Relaxed structures: Pm-3m CsAu(100) on Pmna PdP2O6(010)

6 cells of CsAu(100) on 2 of PdP2O6(010), with [001] along [001]; the film is strained by −0.7% and −1.5% in the plane and +1.1% along its normal. The learned potential PET-MAD placed the film on the substrate, for up to three pairs of terminations. DFT then relaxed up to 6 Å on each side of the interface, with the rest of the substrate held and the rest of the film rigid, and the same atoms of each slab alone.

The interface (36 Au, 36 Cs, 120 O, 40 P and 20 Pd atoms), relaxed in r2SCAN+rVV10:
252
Lattice="-8.2961 0 0 -4.148 -12.543 0 0 0 64.8" pbc="T T F"
O -8.867 -11.429 6.773
O -4.719 -11.429 6.773
O -9.8 -7.338 6.846
O -5.652 -7.338 6.846
O -11.393 -9.399 6.909
O -7.245 -9.399 6.909
P -8.259 -10.414 7.623
P -4.111 -10.414 7.623
P -10.391 -8.402 7.654
P -6.243 -8.402 7.654
O -9.319 -9.408 8.289
O -5.171 -9.408 8.289
O -11.581 -10.944 8.831
O -7.433 -10.944 8.831
O -7.071 -7.906 8.875
O -2.923 -7.906 8.875
Pd -12.365 -12.437 9.783
Pd -8.216 -12.437 9.783
Pd -6.289 -6.384 9.776
Pd -2.141 -6.384 9.776
O -9.668 -4.856 10.913
O -5.52 -4.856 10.913
O -4.856 -1.411 10.921
O -0.708 -1.411 10.921
O -9.104 -11.106 11.018
O -4.956 -11.106 11.018
O -9.549 -7.703 11.034
O -5.401 -7.703 11.034
O -7.258 -9.406 11.349
O -3.11 -9.406 11.349
O -7.261 -3.134 11.316
O -3.113 -3.134 11.316
P -6.228 -4.13 12.011
P -2.079 -4.13 12.011
P -8.294 -2.142 12.014
P -4.146 -2.142 12.014
P -8.3 -10.377 12.053
P -4.152 -10.377 12.053
P -10.364 -8.438 12.057
P -6.216 -8.438 12.057
O -5.188 -3.135 12.707
O -1.04 -3.135 12.707
O -9.333 -9.409 12.788
O -5.185 -9.409 12.788
O -11.677 -11.122 13.091
O -7.529 -11.122 13.091
O -6.989 -7.692 13.091
O -2.841 -7.692 13.091
O -6.989 -4.851 13.091
O -2.841 -4.851 13.091
O -7.529 -1.421 13.091
O -3.381 -1.421 13.091
Pd -6.222 -6.271 14.268
Pd -2.074 -6.271 14.268
Pd -4.148 0 14.268
Pd 0 0 14.268
O -9.064 -11.122 15.446
O -4.915 -11.122 15.446
O -9.603 -7.692 15.446
O -5.455 -7.692 15.446
O -9.603 -4.851 15.446
O -5.455 -4.851 15.446
O -4.915 -1.421 15.446
O -0.767 -1.421 15.446
O -7.259 -9.407 15.793
O -3.111 -9.407 15.793
O -7.259 -3.136 15.793
O -3.111 -3.136 15.793
P -8.296 -10.387 16.497
P -4.148 -10.387 16.497
P -10.37 -8.427 16.497
P -6.222 -8.427 16.497
P -6.222 -4.116 16.497
P -2.074 -4.116 16.497
P -8.296 -2.156 16.497
P -4.148 -2.156 16.497
O -9.333 -9.407 17.2
O -5.185 -9.407 17.2
O -5.185 -3.136 17.2
O -1.037 -3.136 17.2
O -11.677 -11.122 17.547
O -7.529 -11.122 17.547
O -6.989 -7.692 17.547
O -2.841 -7.692 17.547
O -6.989 -4.851 17.547
O -2.841 -4.851 17.547
O -7.529 -1.421 17.547
O -3.381 -1.421 17.547
Pd -6.222 -6.271 18.724
Pd -2.074 -6.271 18.724
Pd -4.148 0 18.724
Pd 0 0 18.724
O -9.064 -11.122 19.902
O -4.915 -11.122 19.902
O -9.603 -7.692 19.902
O -5.455 -7.692 19.902
O -9.603 -4.851 19.902
O -5.455 -4.851 19.902
O -4.915 -1.421 19.902
O -0.767 -1.421 19.902
O -7.259 -9.407 20.249
O -3.111 -9.407 20.249
O -7.259 -3.136 20.249
O -3.111 -3.136 20.249
P -8.296 -10.387 20.953
P -4.148 -10.387 20.953
P -10.37 -8.427 20.953
P -6.222 -8.427 20.953
P -6.222 -4.116 20.953
P -2.074 -4.116 20.953
P -8.296 -2.156 20.953
P -4.148 -2.156 20.953
O -9.333 -9.407 21.656
O -5.185 -9.407 21.656
O -5.185 -3.136 21.656
O -1.037 -3.136 21.656
O -11.677 -11.122 22.003
O -7.529 -11.122 22.003
O -6.989 -7.692 22.003
O -2.841 -7.692 22.003
O -6.989 -4.851 22.003
O -2.841 -4.851 22.003
O -7.529 -1.421 22.003
O -3.381 -1.421 22.003
Pd -6.222 -6.271 23.18
Pd -2.074 -6.271 23.18
Pd -4.148 0 23.18
Pd 0 0 23.18
O -9.591 -4.856 24.341
O -5.45 -4.855 24.346
O -4.928 -1.419 24.34
O -9.07 -11.143 24.382
O -4.89 -11.141 24.402
O -9.617 -7.675 24.391
O -5.481 -7.682 24.394
O -0.77 -1.407 24.359
O -3.115 -3.141 24.639
O -7.262 -9.431 24.7
O -3.124 -9.387 24.737
O -7.266 -3.135 24.657
P -8.301 -10.399 25.426
P -10.374 -8.418 25.445
P -6.247 -8.441 25.428
P -6.235 -4.111 25.384
P -2.079 -4.108 25.376
P -8.288 -2.152 25.403
P -4.144 -2.167 25.377
P -4.143 -10.386 25.454
O -9.333 -9.411 26.132
O -5.2 -9.408 26.146
O -5.185 -3.139 26.092
O -1.046 -3.134 26.093
O -7.028 -4.839 26.425
O -2.874 -4.833 26.42
O -3.344 -1.449 26.419
O -7.565 -11.1 26.522
O -7.018 -7.749 26.508
O -7.508 -1.448 26.46
O -11.691 -11.069 26.551
O -2.791 -7.71 26.553
Pd -6.245 -6.282 27.649
Pd -10.271 -6.207 27.637
Pd -4.187 -0.044 27.65
Pd -12.367 -12.538 27.776
O -5.458 -4.912 28.85
O -9.496 -4.78 28.796
O -4.896 -1.46 28.86
O -0.633 -1.323 29.117
O -3.007 -3.09 29.2
O -7.199 -3.155 29.287
P -2.024 -4.151 29.901
P -4.082 -2.154 29.919
P -6.18 -4.203 29.963
P -8.185 -2.197 30.096
O -5.075 -3.222 30.585
O -9.285 -3.204 30.695
O -2.701 -5.006 30.892
O -3.505 -1.377 31.042
O -6.806 -4.924 31.09
O -7.53 -1.542 31.256
Cs -5.589 -12.208 32.036
Cs -8.949 -6.357 32.519
Cs -5.542 -2.376 33.221
Au -2.698 -4.03 35.099
Au -7.746 -8.846 35.235
Au -8.328 -3.776 35.158
Au -2.596 -1.344 35.165
Au -3.122 -8.802 35.256
Au -8.207 -1.079 35.269
Cs -5.444 -6.771 37.006
Cs -9.623 -11.008 37.193
Cs -5.463 -10.811 37.232
Cs -9.597 -6.781 37.378
Cs -5.455 -2.603 37.463
Cs -1.336 -2.6 38.005
Au -7.544 -8.862 39.559
Au -3.396 -8.862 39.559
Au -7.544 -4.681 39.559
Au -3.396 -4.681 39.559
Au -7.544 -0.5 39.559
Au -3.396 -0.5 39.559
Cs -9.618 -10.952 41.686
Cs -5.47 -10.952 41.686
Cs -9.618 -6.771 41.686
Cs -5.47 -6.771 41.686
Cs -5.47 -2.59 41.686
Cs -1.322 -2.59 41.686
Au -7.544 -8.862 43.814
Au -3.396 -8.862 43.814
Au -7.544 -4.681 43.814
Au -3.396 -4.681 43.814
Au -7.544 -0.5 43.814
Au -3.396 -0.5 43.814
Cs -9.618 -10.952 45.941
Cs -5.47 -10.952 45.941
Cs -9.618 -6.771 45.941
Cs -5.47 -6.771 45.941
Cs -5.47 -2.59 45.941
Cs -1.322 -2.59 45.941
Au -7.544 -8.862 48.069
Au -3.396 -8.862 48.069
Au -7.544 -4.681 48.069
Au -3.396 -4.681 48.069
Au -7.544 -0.5 48.069
Au -3.396 -0.5 48.069
Cs -9.618 -10.952 50.197
Cs -5.47 -10.952 50.197
Cs -9.618 -6.771 50.197
Cs -5.47 -6.771 50.197
Cs -5.47 -2.59 50.197
Cs -1.322 -2.59 50.197
Au -7.544 -8.862 52.324
Au -3.396 -8.862 52.324
Au -7.544 -4.681 52.324
Au -3.396 -4.681 52.324
Au -7.544 -0.5 52.324
Au -3.396 -0.5 52.324
Cs -9.611 -10.956 54.327
Cs -5.463 -6.775 54.327
Cs -1.315 -2.594 54.327
Cs -5.468 -10.951 54.498
Cs -9.616 -6.771 54.498
Cs -5.468 -2.59 54.498
Au -7.552 -8.851 56.466
Au -3.384 -8.872 56.465
Au -7.532 -4.691 56.465
Au -3.404 -4.67 56.466
Au -7.552 -0.489 56.466
Au -3.384 -0.51 56.465
Cs -9.6 -10.973 58.355
Cs -5.452 -6.792 58.355
Cs -1.304 -2.611 58.355

The strained slab of Pm-3m CsAu(100) alone (36 Au and 36 Cs atoms), relaxed in r2SCAN+rVV10:
72
Lattice="-8.2961 0 0 -4.148 -12.543 0 0 0 38.4" pbc="T T F"
Cs -5.442 -10.992 6.83
Cs -9.59 -6.811 6.83
Cs -5.442 -2.63 6.83
Au -7.517 -8.899 8.625
Au -3.386 -8.883 8.625
Au -7.534 -4.702 8.625
Au -3.369 -4.718 8.625
Au -7.517 -0.537 8.625
Au -3.386 -0.521 8.625
Cs -9.603 -10.978 10.619
Cs -5.455 -6.797 10.619
Cs -1.307 -2.616 10.619
Cs -5.451 -10.982 10.813
Cs -9.599 -6.801 10.813
Cs -5.451 -2.62 10.813
Au -7.529 -8.889 12.816
Au -3.381 -8.889 12.816
Au -7.529 -4.708 12.816
Au -3.381 -4.708 12.816
Au -7.529 -0.527 12.816
Au -3.381 -0.527 12.816
Cs -9.603 -10.979 14.944
Cs -5.455 -10.979 14.944
Cs -9.603 -6.799 14.944
Cs -5.455 -6.799 14.944
Cs -5.455 -2.618 14.944
Cs -1.307 -2.618 14.944
Au -7.529 -8.889 17.072
Au -3.381 -8.889 17.072
Au -7.529 -4.708 17.072
Au -3.381 -4.708 17.072
Au -7.529 -0.527 17.072
Au -3.381 -0.527 17.072
Cs -9.603 -10.979 19.199
Cs -5.455 -10.979 19.199
Cs -9.603 -6.799 19.199
Cs -5.455 -6.799 19.199
Cs -5.455 -2.618 19.199
Cs -1.307 -2.618 19.199
Au -7.529 -8.889 21.327
Au -3.381 -8.889 21.327
Au -7.529 -4.708 21.327
Au -3.381 -4.708 21.327
Au -7.529 -0.527 21.327
Au -3.381 -0.527 21.327
Cs -9.603 -10.979 23.454
Cs -5.455 -10.979 23.454
Cs -9.603 -6.799 23.454
Cs -5.455 -6.799 23.454
Cs -5.455 -2.618 23.454
Cs -1.307 -2.618 23.454
Au -7.529 -8.889 25.582
Au -3.381 -8.889 25.582
Au -7.529 -4.708 25.582
Au -3.381 -4.708 25.582
Au -7.529 -0.527 25.582
Au -3.381 -0.527 25.582
Cs -9.596 -10.983 27.585
Cs -5.448 -6.802 27.585
Cs -1.3 -2.621 27.585
Cs -5.453 -10.979 27.756
Cs -9.601 -6.798 27.756
Cs -5.453 -2.617 27.756
Au -7.537 -8.878 29.724
Au -3.368 -8.9 29.723
Au -7.516 -4.719 29.723
Au -3.389 -4.697 29.724
Au -7.537 -0.516 29.724
Au -3.368 -0.538 29.723
Cs -9.584 -11 31.613
Cs -5.436 -6.819 31.613
Cs -1.288 -2.638 31.613
